Relaxed structures: Fm-3m HfB12(110) on C2221 Y3TaO7(100)

2 cells of HfB12(110) on 1 of Y3TaO7(100), with [001] along [001]; the film is strained by +0.8% and +0.5% in the plane and −0.1% along its normal. The learned potential PET-MAD placed the film on the substrate, for up to three pairs of terminations. DFT then relaxed up to 6 Å on each side of the interface, with the rest of the substrate held and the rest of the film rigid, and the same atoms of each slab alone.

The interface (96 B, 8 Hf, 70 O, 10 Ta and 30 Y atoms), relaxed in r2SCAN+rVV10:
214
Lattice="7.4245 0 0 0 10.4666 0 0 0 43.2" pbc="T T F"
O 0.413 5.611 7.215
Y 1.815 3.129 7.427
O 3.755 4.042 7.505
Y 1.049 7.57 7.815
O 2.961 6.764 7.968
O 7.152 3.184 8.21
O 2.068 1.515 8.724
O 5.766 9.066 8.83
Ta 7.239 4.912 8.907
Ta 3.649 5.288 8.91
O 5.527 5.796 8.99
O 1.768 9.242 9.049
O 1.812 4.465 9.158
Y 3.767 0.017 9.325
O 5.461 1.238 9.312
Y 7.32 0.109 9.376
O 0.408 6.809 9.743
O 3.895 3.985 10.526
Y 5.638 7.654 10.491
O 3.587 6.558 10.601
Y 1.843 2.89 10.793
O 7.234 4.229 10.768
Y 5.589 2.62 10.951
Y 1.926 7.981 10.993
O 0.251 1.337 11.238
O 3.355 1.291 11.343
O 4.019 9.2 11.25
O 7.191 9.176 11.255
Y 3.76 5.263 12.514
Ta 3.712 0 12.743
Ta 0 0 12.758
O 5.568 0.704 12.751
O 5.568 3.781 12.751
O 1.856 3.882 12.751
O 5.568 6.585 12.751
O 1.856 6.686 12.751
O 1.856 9.762 12.751
Y 0 5.233 12.946
O 0.308 1.335 14.123
O 7.117 9.132 14.123
O 3.524 1.288 14.274
O 3.9 9.179 14.274
Y 5.622 2.433 14.486
Y 1.802 8.034 14.486
Y 1.91 2.801 14.742
Y 5.515 7.666 14.742
O 7.236 3.945 14.953
O 0.188 6.521 14.953
O 4.02 3.898 15.104
O 3.405 6.568 15.104
Y 3.712 0 16.282
O 5.568 1.351 16.477
O 1.856 1.453 16.477
O 1.856 4.529 16.477
Ta 0 5.233 16.484
Ta 3.712 5.233 16.469
O 5.568 5.938 16.477
O 5.568 9.014 16.477
O 1.856 9.116 16.477
Y 0 0 16.671
O 7.117 3.898 17.849
O 0.308 6.568 17.849
O 3.9 3.945 18
O 3.524 6.521 18
Y 1.802 2.801 18.211
Y 5.622 7.666 18.211
Y 5.515 2.433 18.467
Y 1.91 8.034 18.467
O 0.188 1.288 18.678
O 7.236 9.179 18.678
O 3.405 1.335 18.83
O 4.02 9.132 18.83
Y 3.712 5.233 20.007
O 1.855 6.649 20.138
O 5.587 6.574 20.147
O 5.564 0.685 20.188
O 5.619 3.793 20.218
O 1.83 3.86 20.246
Y 0.036 5.263 20.203
O 1.849 9.739 20.192
Ta 0.006 10.459 20.197
Ta 3.696 10.459 20.204
O 0.287 1.317 21.574
O 7.123 9.141 21.6
O 3.479 1.286 21.711
O 3.919 9.15 21.692
Y 5.577 2.38 21.903
Y 1.897 7.921 21.963
Y 5.498 7.627 22.172
O 0.195 6.414 22.306
Y 1.897 2.802 22.396
O 3.499 6.426 22.436
O 4.068 3.812 22.663
O 7.174 3.766 22.755
Y 3.525 0.015 23.738
O 1.818 9.113 23.724
Y 0.054 10.384 23.653
O 5.574 1.277 23.804
O 5.644 6.058 23.842
O 1.745 1.321 23.886
O 1.887 4.75 23.872
Ta 0.036 5.263 23.867
O 5.564 8.933 23.95
Ta 3.79 5.176 23.955
O 0.609 6.752 25.244
O 3.812 3.85 25.436
O 3.781 6.661 25.354
O 6.577 4.314 25.455
Y 5.922 7.763 25.637
Y 5.852 2.186 25.711
B 0.887 6.784 26.63
B 3.884 6.598 26.74
B 3.715 3.342 26.786
B 6.327 4.626 26.832
B 6.31 10.235 26.789
B 3.5 1.407 26.851
B 1.615 1.466 26.857
B 1.31 3.115 27.124
B 1.675 8.441 27.319
B 3.355 8.389 27.395
B 5.278 5.891 27.522
B 2.44 6.959 27.496
B 0.294 0.529 27.596
B 4.821 0.513 27.598
B 7.199 5.942 27.558
B 0.163 9.213 27.655
B 4.873 9.227 27.722
B 2.617 2.464 27.84
B 0.257 4.241 27.841
B 4.897 4.166 27.769
B 6.27 1.389 28.213
B 6.288 3.178 28.248
B 6.247 8.39 28.55
Hf 2.586 10.387 28.681
Hf 2.567 4.717 28.784
B 6.238 6.677 28.772
B 2.527 7.562 29.219
B 0.206 5.659 29.259
B 4.897 5.667 29.263
B 0.069 0.627 29.391
B 5.08 0.64 29.41
B 0.077 9.288 29.445
B 2.598 2.391 29.51
B 5.211 3.94 29.493
B 7.329 3.944 29.53
B 5.042 9.3 29.481
B 1.357 6.58 30.168
B 3.735 6.587 30.157
B 1.269 8.387 30.231
B 3.821 8.401 30.226
B 1.274 1.426 30.274
B 3.874 1.425 30.294
B 1.212 3.17 30.319
B 3.932 3.172 30.324
B 6.259 5.152 30.273
B 6.281 10.217 30.315
B 2.56 0.538 31.116
B 2.564 4.037 31.092
B 2.554 5.738 31.138
B 2.556 9.304 31.09
Hf 6.268 2.233 31.277
Hf 6.252 7.73 31.287
B 1.322 3.2 32.042
B 3.793 3.202 32.044
B 6.27 4.979 31.991
B 1.322 8.433 32.042
B 3.793 8.435 32.044
B 6.27 10.212 31.991
B 1.31 1.428 32.052
B 3.807 1.429 32.051
B 1.31 6.661 32.052
B 3.807 6.663 32.051
B 0.138 4.086 32.827
B 4.977 4.087 32.834
B 0.138 9.319 32.827
B 4.977 9.32 32.834
B 0.135 0.599 32.916
B 4.983 0.603 32.917
B 0.135 5.833 32.916
B 4.983 5.836 32.917
B 2.559 2.273 32.985
B 2.559 7.507 32.985
Hf 2.547 4.882 33.492
Hf 2.547 10.115 33.492
B 6.273 1.564 33.643
B 6.273 6.798 33.643
B 6.273 3.266 33.663
B 6.273 8.499 33.663
B 0.169 4.171 34.579
B 4.956 4.171 34.587
B 0.169 9.404 34.579
B 4.956 9.404 34.587
B 7.333 0.716 34.748
B 2.566 2.114 34.712
B 7.333 5.949 34.748
B 2.566 7.347 34.712
B 5.22 0.717 34.751
B 5.22 5.95 34.751
B 1.296 3.285 35.532
B 6.276 4.81 35.515
B 1.296 8.518 35.532
B 6.276 10.043 35.515
B 1.127 1.624 35.62
B 4.004 1.624 35.628
B 3.84 3.283 35.553
B 1.127 6.857 35.62
B 4.004 6.857 35.628
B 3.84 8.516 35.553
B 2.565 0.725 35.886
Hf 6.277 2.532 35.889
B 2.565 5.958 35.886
Hf 6.277 7.765 35.889
B 2.568 4.308 35.981
B 2.568 9.541 35.981

The strained slab of Fm-3m HfB12(110) alone (96 B and 8 Hf atoms), relaxed in r2SCAN+rVV10:
104
Lattice="7.4245 0 0 0 10.4666 0 0 0 22.4" pbc="T T F"
B 2.45 7.192 6.44
B 0.909 6.892 6.593
B 1.594 3.266 6.765
B 3.361 3.276 6.757
B 3.959 6.854 6.8
B 1.073 1.699 6.909
B 3.9 1.734 6.862
B 6.19 4.52 6.937
B 1.56 8.449 6.957
B 6.123 9.742 7.048
B 7.128 5.941 7.216
B 5.256 5.946 7.271
B 4.992 0.571 7.381
B 7.371 0.552 7.409
B 0.26 4.164 7.571
B 4.71 4.163 7.594
B 3.155 8.312 7.639
B 0.186 9.195 7.559
B 2.486 2.134 7.753
B 4.646 9.282 7.8
B 6.204 3.223 8.182
B 6.186 1.496 8.297
B 6.187 8.393 8.285
B 6.22 6.674 8.561
Hf 2.357 10.394 8.575
Hf 2.489 4.582 8.654
B 0.236 5.744 9.025
B 4.787 5.717 9.053
B 4.893 0.479 9.213
B 0.004 0.631 9.288
B 7.395 4.022 9.345
B 2.641 7.961 9.303
B 2.507 2.279 9.409
B 5.055 4.001 9.357
B 7.349 9.264 9.374
B 5.185 9.182 9.507
B 1.521 6.633 9.917
B 3.54 6.583 9.946
B 6.236 5.228 10.059
B 1.195 1.413 10.203
B 3.808 1.366 10.17
B 3.847 3.137 10.191
B 1.189 3.173 10.191
B 1.153 8.378 10.172
B 6.226 10.306 10.21
B 3.995 8.276 10.311
B 2.545 9.234 10.871
B 2.512 0.505 10.999
B 2.522 4.05 11.011
B 2.514 5.738 11.046
Hf 6.283 2.317 11.171
Hf 6.287 7.713 11.298
B 1.29 3.213 11.944
B 3.761 3.215 11.946
B 6.237 4.992 11.893
B 1.29 8.446 11.944
B 3.761 8.448 11.946
B 6.237 10.225 11.893
B 1.278 1.441 11.954
B 3.775 1.442 11.952
B 1.278 6.674 11.954
B 3.775 6.675 11.952
B 0.106 4.099 12.729
B 4.945 4.1 12.735
B 0.106 9.332 12.729
B 4.945 9.333 12.735
B 0.103 0.612 12.818
B 4.951 0.615 12.818
B 0.103 5.846 12.818
B 4.951 5.849 12.818
B 2.526 2.286 12.886
B 2.526 7.52 12.886
Hf 2.515 4.894 13.394
Hf 2.515 10.128 13.394
B 6.241 1.577 13.544
B 6.241 6.81 13.544
B 6.241 3.279 13.565
B 6.241 8.512 13.565
B 0.137 4.184 14.48
B 4.924 4.184 14.488
B 0.137 9.417 14.48
B 4.924 9.417 14.488
B 7.301 0.729 14.649
B 2.534 2.127 14.614
B 7.301 5.962 14.649
B 2.534 7.36 14.614
B 5.188 0.73 14.652
B 5.188 5.963 14.652
B 1.264 3.298 15.433
B 6.244 4.823 15.417
B 1.264 8.531 15.433
B 6.244 10.056 15.417
B 1.095 1.637 15.522
B 3.972 1.637 15.53
B 3.808 3.295 15.455
B 1.095 6.87 15.522
B 3.972 6.87 15.53
B 3.808 8.529 15.455
B 2.533 0.738 15.787
Hf 6.245 2.545 15.791
B 2.533 5.971 15.787
Hf 6.245 7.778 15.791
B 2.536 4.32 15.882
B 2.536 9.554 15.882

The interface (96 B, 8 Hf, 70 O, 10 Ta and 30 Y atoms), relaxed in r2SCAN+rVV10:
214
Lattice="7.4245 0 0 0 10.4666 0 0 0 43.2" pbc="T T F"
O 3.774 9.032 6.868
Y 2.032 7.79 7.111
Y 5.387 7.5 7.225
O 0.135 6.504 7.295
O 3.511 6.337 7.363
O 4.539 3.683 7.874
O 5.846 8.801 8.742
O 1.843 4.64 8.767
Ta 3.817 4.973 8.812
Y 3.717 10.335 8.788
O 1.893 1.14 8.88
O 5.585 5.987 8.927
O 1.731 8.833 8.883
Ta 0.07 5.366 8.967
O 5.502 1.006 9.168
Y 7.42 10.43 9.292
O 7.055 3.767 9.852
Y 1.805 2.714 10.398
O 0.275 6.437 10.447
O 3.564 6.517 10.446
O 3.789 3.909 10.476
Y 5.551 7.633 10.658
Y 5.457 2.421 10.799
Y 1.97 7.976 10.929
O 0.203 1.313 11.136
O 7.219 9.139 11.149
O 3.978 9.224 11.076
O 3.346 1.372 11.345
Y 3.68 5.197 12.402
Ta 0 0 12.633
Ta 3.712 0 12.618
O 5.568 0.704 12.626
O 5.568 3.781 12.626
O 1.856 3.882 12.626
O 5.568 6.585 12.626
O 1.856 6.686 12.626
O 1.856 9.762 12.626
Y 0 5.233 12.82
O 0.308 1.335 13.998
O 7.117 9.132 13.998
O 3.524 1.288 14.149
O 3.9 9.179 14.149
Y 5.622 2.433 14.36
Y 1.802 8.034 14.36
Y 1.91 2.801 14.616
Y 5.515 7.666 14.616
O 7.236 3.945 14.828
O 0.188 6.521 14.828
O 4.02 3.898 14.979
O 3.405 6.568 14.979
Y 3.712 0 16.156
Ta 3.712 5.233 16.344
O 5.568 1.351 16.351
O 1.856 1.453 16.351
O 1.856 4.529 16.351
Ta 0 5.233 16.359
O 5.568 5.938 16.351
O 5.568 9.014 16.351
O 1.856 9.116 16.351
Y 0 0 16.546
O 7.117 3.898 17.724
O 0.308 6.568 17.724
O 3.9 3.945 17.875
O 3.524 6.521 17.875
Y 1.802 2.801 18.086
Y 5.622 7.666 18.086
Y 5.515 2.433 18.342
Y 1.91 8.034 18.342
O 0.188 1.288 18.553
O 7.236 9.179 18.553
O 3.405 1.335 18.705
O 4.02 9.132 18.705
Y 3.712 5.233 19.882
O 1.829 6.64 20.036
Ta 0.009 0.017 20.067
O 5.576 0.668 20.078
O 5.513 3.773 20.132
O 5.599 6.575 20.068
O 1.848 9.725 20.073
Ta 3.703 10.462 20.064
O 1.898 3.839 20.166
Y 0.02 5.183 20.31
O 0.356 1.322 21.426
O 3.93 9.13 21.54
O 3.503 1.298 21.561
O 7.16 9.17 21.554
Y 1.801 7.961 21.758
Y 5.602 2.366 21.866
Y 5.568 7.629 22.09
O 3.484 6.387 22.218
Y 1.938 2.736 22.317
O 7.253 3.842 22.329
O 0.173 6.472 22.284
O 4.097 3.706 22.922
O 5.649 1.036 23.523
Y 3.742 10.421 23.518
Y 0.08 10.423 23.589
Ta 3.674 5.336 23.735
O 1.977 8.872 23.73
O 1.861 1.193 23.8
O 1.863 4.683 23.811
Ta 7.352 5.06 23.829
O 5.556 5.925 23.816
O 5.272 8.769 23.926
O 6.965 3.986 25.301
O 0.256 6.421 25.26
O 3.525 6.518 25.342
O 7.374 9.415 25.585
Y 5.724 7.709 25.685
Y 1.703 7.975 25.678
B 3.624 6.83 26.855
Hf 0.009 5.01 27.036
B 3.665 8.589 27.261
Hf 7.368 10.4 27.333
B 3.705 1.777 27.37
B 3.657 3.382 27.448
B 2.237 4.293 27.741
B 5.085 4.306 27.747
B 2.266 9.487 27.717
B 5.065 9.46 27.694
B 7.373 2.16 27.826
B 4.832 0.637 27.899
B 2.514 0.667 27.942
B 2.565 5.962 27.928
B 4.73 5.973 27.885
B 7.353 7.214 27.985
B 0.976 3.333 28.583
B 6.342 3.339 28.563
B 0.956 8.545 28.592
B 6.352 8.544 28.586
B 3.649 4.718 28.7
B 3.666 9.861 28.682
B 1.282 1.578 28.802
B 6.027 1.58 28.786
B 1.371 6.833 28.864
B 5.913 6.839 28.87
B 7.357 5.959 29.486
B 7.365 4.258 29.63
B 7.361 0.677 29.663
B 7.361 9.443 29.677
Hf 3.623 2.321 29.876
Hf 3.639 7.483 29.908
B 3.646 4.875 30.428
B 6.093 8.44 30.446
B 3.65 10.091 30.395
B 6.066 1.49 30.537
B 1.163 3.264 30.476
B 6.123 3.264 30.458
B 1.195 8.444 30.456
B 1.221 1.489 30.553
B 1.184 6.675 30.576
B 6.103 6.673 30.574
B 2.41 0.586 31.314
B 4.882 0.588 31.309
B 2.376 4.039 31.336
B 4.915 4.038 31.332
B 2.398 5.817 31.329
B 4.892 5.814 31.328
B 2.379 9.265 31.324
B 4.917 9.267 31.325
B 7.354 2.333 31.416
B 7.356 7.553 31.418
B 3.648 1.465 32.227
B 3.646 3.148 32.226
Hf 7.357 4.925 32.223
B 3.648 6.698 32.227
B 3.646 8.382 32.226
Hf 7.357 10.158 32.223
B 2.346 0.586 33.095
B 4.947 0.586 33.096
B 7.359 2.312 33.1
B 2.399 4.045 33.113
B 4.895 4.045 33.111
B 2.346 5.819 33.095
B 4.947 5.819 33.096
B 7.359 7.545 33.1
B 2.399 9.278 33.113
B 4.895 9.278 33.111
B 1.228 3.169 33.945
B 6.069 3.171 33.943
B 3.646 5.029 33.943
B 1.228 8.402 33.945
B 6.069 8.405 33.943
B 3.646 10.262 33.943
B 1.191 1.408 34.013
B 6.102 1.409 34.015
B 1.191 6.641 34.013
B 6.102 6.642 34.015
Hf 3.645 2.291 34.577
Hf 3.645 7.524 34.577
B 7.36 0.431 34.828
B 7.36 5.664 34.828
B 7.359 3.957 35.001
B 7.359 9.19 35.001
B 3.644 0.085 35.644
B 3.644 5.318 35.644
B 1.418 3.139 35.711
B 5.876 3.136 35.706
B 1.418 8.372 35.711
B 5.876 8.369 35.706
B 0.892 1.351 35.962
B 6.399 1.35 35.962
B 0.892 6.585 35.962
B 6.399 6.583 35.962
B 2.124 0.315 36.321
B 5.163 0.317 36.329
B 2.124 5.548 36.321
B 5.163 5.551 36.329
B 7.36 2.743 36.362
B 2.808 3.967 36.361
B 4.489 3.968 36.365
B 7.36 7.976 36.362
B 2.808 9.2 36.361
B 4.489 9.201 36.365

The strained slab of Fm-3m HfB12(110) alone (96 B and 8 Hf atoms), relaxed in r2SCAN+rVV10:
104
Lattice="7.4245 0 0 0 10.4666 0 0 0 22.4" pbc="T T F"
B 3.638 2.892 6.701
Hf 7.348 4.707 6.731
B 3.638 8.128 6.701
Hf 7.348 9.939 6.731
B 3.634 1.284 6.819
B 3.634 6.519 6.82
B 2.214 0.379 7.073
B 5.057 0.38 7.073
B 7.347 2.467 7.132
B 2.214 5.613 7.073
B 5.056 5.614 7.073
B 7.347 7.698 7.132
B 2.414 3.975 7.2
B 4.857 3.976 7.196
B 2.412 9.208 7.199
B 4.86 9.209 7.195
B 0.955 1.323 7.933
B 6.314 1.323 7.932
B 0.956 6.556 7.933
B 6.314 6.556 7.933
B 3.635 5.13 8.005
B 3.635 10.362 8.004
B 1.245 3.079 8.119
B 6.024 3.079 8.118
B 1.244 8.312 8.119
B 6.025 8.312 8.117
B 7.347 0.443 9.03
B 7.347 3.979 8.995
B 7.347 5.676 9.03
B 7.347 9.213 8.996
Hf 3.633 2.359 9.199
Hf 3.633 7.592 9.199
B 3.634 4.973 9.723
B 3.634 10.206 9.722
B 1.193 1.413 9.784
B 6.075 1.412 9.784
B 1.193 6.646 9.785
B 6.075 6.645 9.784
B 1.2 3.17 9.882
B 6.068 3.17 9.881
B 1.199 8.403 9.882
B 6.068 8.403 9.881
B 2.375 0.598 10.636
B 4.894 0.598 10.636
B 2.375 5.831 10.636
B 4.894 5.831 10.636
B 7.346 2.273 10.739
B 2.4 4.049 10.652
B 4.868 4.049 10.651
B 7.346 7.506 10.739
B 2.4 9.283 10.652
B 4.868 9.282 10.651
B 3.635 1.456 11.546
B 3.634 3.139 11.545
Hf 7.345 4.916 11.542
B 3.635 6.689 11.546
B 3.634 8.373 11.545
Hf 7.345 10.149 11.542
B 2.334 0.577 12.414
B 4.935 0.577 12.415
B 7.346 2.303 12.42
B 2.387 4.035 12.432
B 4.882 4.036 12.431
B 2.334 5.81 12.414
B 4.935 5.81 12.415
B 7.346 7.536 12.42
B 2.387 9.269 12.432
B 4.882 9.269 12.431
B 1.179 1.399 13.332
B 6.089 1.4 13.334
B 1.216 3.16 13.264
B 6.056 3.162 13.262
B 3.634 5.02 13.262
B 1.179 6.632 13.332
B 6.089 6.633 13.334
B 1.216 8.393 13.264
B 6.056 8.396 13.262
B 3.634 10.253 13.262
Hf 3.632 2.282 13.896
Hf 3.632 7.515 13.896
B 7.347 0.422 14.147
B 7.347 5.655 14.147
B 7.347 3.947 14.32
B 7.347 9.181 14.32
B 3.631 0.076 14.963
B 1.406 3.13 15.03
B 5.864 3.127 15.025
B 3.631 5.309 14.963
B 1.406 8.363 15.03
B 5.864 8.36 15.025
B 0.879 1.342 15.281
B 6.387 1.341 15.282
B 0.879 6.575 15.281
B 6.387 6.574 15.282
B 2.111 0.306 15.64
B 5.151 0.308 15.648
B 2.111 5.539 15.64
B 5.151 5.542 15.648
B 7.347 2.734 15.682
B 2.796 3.958 15.681
B 4.476 3.959 15.684
B 7.347 7.967 15.682
B 2.796 9.191 15.681
B 4.476 9.192 15.684

The interface (96 B, 8 Hf, 70 O, 10 Ta and 30 Y atoms), relaxed in r2SCAN+rVV10:
214
Lattice="7.4245 0 0 0 10.4666 0 0 0 43.2" pbc="T T F"
O 0.413 5.611 7.058
Y 1.815 3.129 7.27
O 3.755 4.042 7.348
Y 1.049 7.57 7.657
O 2.961 6.764 7.811
O 7.152 3.184 8.053
O 2.068 1.515 8.567
Ta 7.239 4.912 8.75
O 5.766 9.066 8.672
Ta 3.649 5.288 8.752
O 5.527 5.796 8.833
O 1.768 9.242 8.892
O 1.812 4.465 9
Y 3.767 0.017 9.167
Y 7.32 0.109 9.219
O 5.461 1.238 9.155
O 0.408 6.809 9.586
Y 5.638 7.654 10.334
O 3.895 3.985 10.369
O 3.587 6.558 10.444
Y 1.843 2.89 10.636
O 7.234 4.229 10.611
Y 5.589 2.62 10.793
Y 1.926 7.981 10.836
O 0.251 1.337 11.081
O 4.019 9.2 11.093
O 7.191 9.176 11.098
O 3.355 1.291 11.186
Y 3.76 5.263 12.357
Ta 0 0 12.601
Ta 3.712 0 12.586
O 5.568 0.704 12.594
O 5.568 3.781 12.594
O 1.856 3.882 12.594
O 5.568 6.585 12.594
O 1.856 6.686 12.594
O 1.856 9.762 12.594
Y 0 5.233 12.788
O 0.308 1.335 13.966
O 7.117 9.132 13.966
O 3.524 1.288 14.117
O 3.9 9.179 14.117
Y 5.622 2.433 14.328
Y 1.802 8.034 14.328
Y 1.91 2.801 14.584
Y 5.515 7.666 14.584
O 7.236 3.945 14.796
O 0.188 6.521 14.796
O 4.02 3.898 14.947
O 3.405 6.568 14.947
Y 3.712 0 16.124
O 5.568 1.351 16.319
O 1.856 1.453 16.319
O 1.856 4.529 16.319
Ta 0 5.233 16.327
Ta 3.712 5.233 16.312
O 5.568 5.938 16.319
O 5.568 9.014 16.319
O 1.856 9.116 16.319
Y 0 0 16.514
O 7.117 3.898 17.692
O 0.308 6.568 17.692
O 3.9 3.945 17.843
O 3.524 6.521 17.843
Y 1.802 2.801 18.054
Y 5.622 7.666 18.054
Y 5.515 2.433 18.31
Y 1.91 8.034 18.31
O 0.188 1.288 18.521
O 7.236 9.179 18.521
O 3.405 1.335 18.672
O 4.02 9.132 18.672
Y 3.712 5.233 19.85
Ta 0.009 0.002 20.016
Ta 3.714 0.005 20.044
O 5.575 0.708 20.036
O 5.58 3.769 20.037
O 1.839 6.633 19.979
O 5.588 6.585 20.026
O 1.86 9.743 20.05
O 1.855 3.835 20.076
Y 0.008 5.196 20.176
O 7.1 9.171 21.427
O 0.303 1.29 21.454
O 3.494 1.284 21.568
O 3.974 9.193 21.569
Y 1.879 7.964 21.739
Y 5.581 2.424 21.766
Y 5.53 7.665 22.049
O 0.154 6.534 22.15
Y 1.905 2.8 22.208
O 3.504 6.509 22.217
O 7.214 3.887 22.283
O 4.043 3.883 22.408
Y 0.098 10.424 23.412
O 1.835 9.142 23.498
O 1.864 4.712 23.599
Y 3.546 10.458 23.586
Ta 0.022 5.301 23.659
Ta 3.702 5.263 23.695
O 5.569 5.994 23.745
O 1.826 1.342 23.803
O 5.612 1.326 23.753
O 5.76 8.912 23.947
O 3.862 3.844 25.128
O 0.428 6.471 25.127
O 6.957 4.129 25.185
O 3.517 6.633 25.172
Y 5.655 2.472 25.594
Y 5.717 7.515 25.569
B 3.385 3.353 26.377
B 3.333 6.974 26.531
B 3.481 1.698 26.832
Hf 0.437 5.126 26.812
B 3.545 8.623 27.003
Hf 7.32 0.039 27.236
B 2.103 9.483 27.404
B 4.969 9.501 27.355
B 4.739 0.722 27.501
B 2.321 0.715 27.588
B 7.284 2.459 27.674
B 2.527 4.176 27.682
B 4.505 4.231 27.759
B 2.543 6.025 27.773
B 4.423 6.029 27.786
B 7.195 7.209 27.766
B 0.807 8.59 28.331
B 6.247 8.609 28.295
B 3.545 9.934 28.343
B 5.914 1.597 28.497
B 1.186 3.322 28.519
B 5.863 3.343 28.453
B 1.131 1.588 28.55
B 1.235 6.9 28.609
B 5.722 6.94 28.638
B 3.494 5.066 28.807
B 7.232 4.252 29.196
B 7.206 5.986 29.157
B 7.21 0.73 29.462
B 7.218 9.487 29.454
Hf 3.484 2.528 29.641
Hf 3.48 7.51 29.727
B 3.512 10.172 30.105
B 5.934 8.488 30.199
B 1.071 1.577 30.325
B 5.904 1.595 30.289
B 0.97 3.386 30.324
B 6.026 3.394 30.299
B 0.991 6.732 30.339
B 5.988 6.725 30.345
B 1.03 8.523 30.259
B 3.485 5.044 30.417
B 2.289 0.686 31.069
B 4.717 0.686 31.065
B 2.248 9.347 31.087
B 4.755 9.343 31.08
B 7.204 2.405 31.211
B 2.188 4.154 31.183
B 4.799 4.15 31.167
B 2.18 5.927 31.186
B 4.803 5.919 31.187
B 7.201 7.643 31.209
B 3.501 1.554 32.03
B 3.499 3.238 32.029
Hf 7.21 5.014 32.026
B 3.501 6.788 32.03
B 3.499 8.471 32.029
Hf 7.21 10.248 32.026
B 2.199 0.675 32.899
B 4.8 0.675 32.9
B 7.211 2.401 32.904
B 2.252 4.134 32.916
B 4.747 4.134 32.915
B 2.199 5.909 32.899
B 4.8 5.908 32.9
B 7.211 7.634 32.904
B 2.252 9.367 32.916
B 4.747 9.367 32.915
B 1.081 3.258 33.748
B 5.921 3.26 33.747
B 3.499 5.118 33.746
B 1.081 8.491 33.748
B 5.921 8.494 33.747
B 3.499 10.351 33.746
B 1.044 1.497 33.816
B 5.955 1.498 33.819
B 1.044 6.73 33.816
B 5.955 6.731 33.819
Hf 3.497 2.38 34.38
Hf 3.497 7.614 34.38
B 7.213 0.52 34.631
B 7.213 5.753 34.631
B 7.212 4.046 34.804
B 7.212 9.279 34.804
B 3.497 0.174 35.447
B 3.497 5.407 35.447
B 1.271 3.228 35.514
B 5.729 3.225 35.509
B 1.271 8.462 35.514
B 5.729 8.459 35.509
B 0.744 1.44 35.766
B 6.252 1.439 35.766
B 0.744 6.674 35.766
B 6.252 6.673 35.766
B 1.977 0.404 36.124
B 5.016 0.406 36.132
B 1.977 5.637 36.124
B 5.016 5.64 36.132
B 7.213 2.832 36.166
B 2.661 4.056 36.165
B 4.342 4.057 36.168
B 7.213 8.065 36.166
B 2.661 9.289 36.165
B 4.342 9.29 36.168
